Relaxed structures from a DFT study of gaseous CS; name: carbon monosulfide

They can include metastable forms and fragments. An ion may have rearranged or come apart. Learned potentials proposed many of the starting structures.

The neutral form of CS (1 C and 1 S atoms, singlet), relaxed in ωB97X-D3(BJ):
2
pbc="F F F"
C 0.644 -0.155 -0.377
S -0.644 0.155 0.377

The cation of CS (1 C and 1 S atoms, charge +1, doublet), relaxed in ωB97X-D3(BJ):
2
pbc="F F F"
C 0.628 -0.165 -0.354
S -0.628 0.165 0.354

The anion of CS (1 C and 1 S atoms, charge -1, doublet), relaxed in ωB97X-D3(BJ):
2
pbc="F F F"
C 0.666 -0.156 -0.428
S -0.666 0.156 0.428
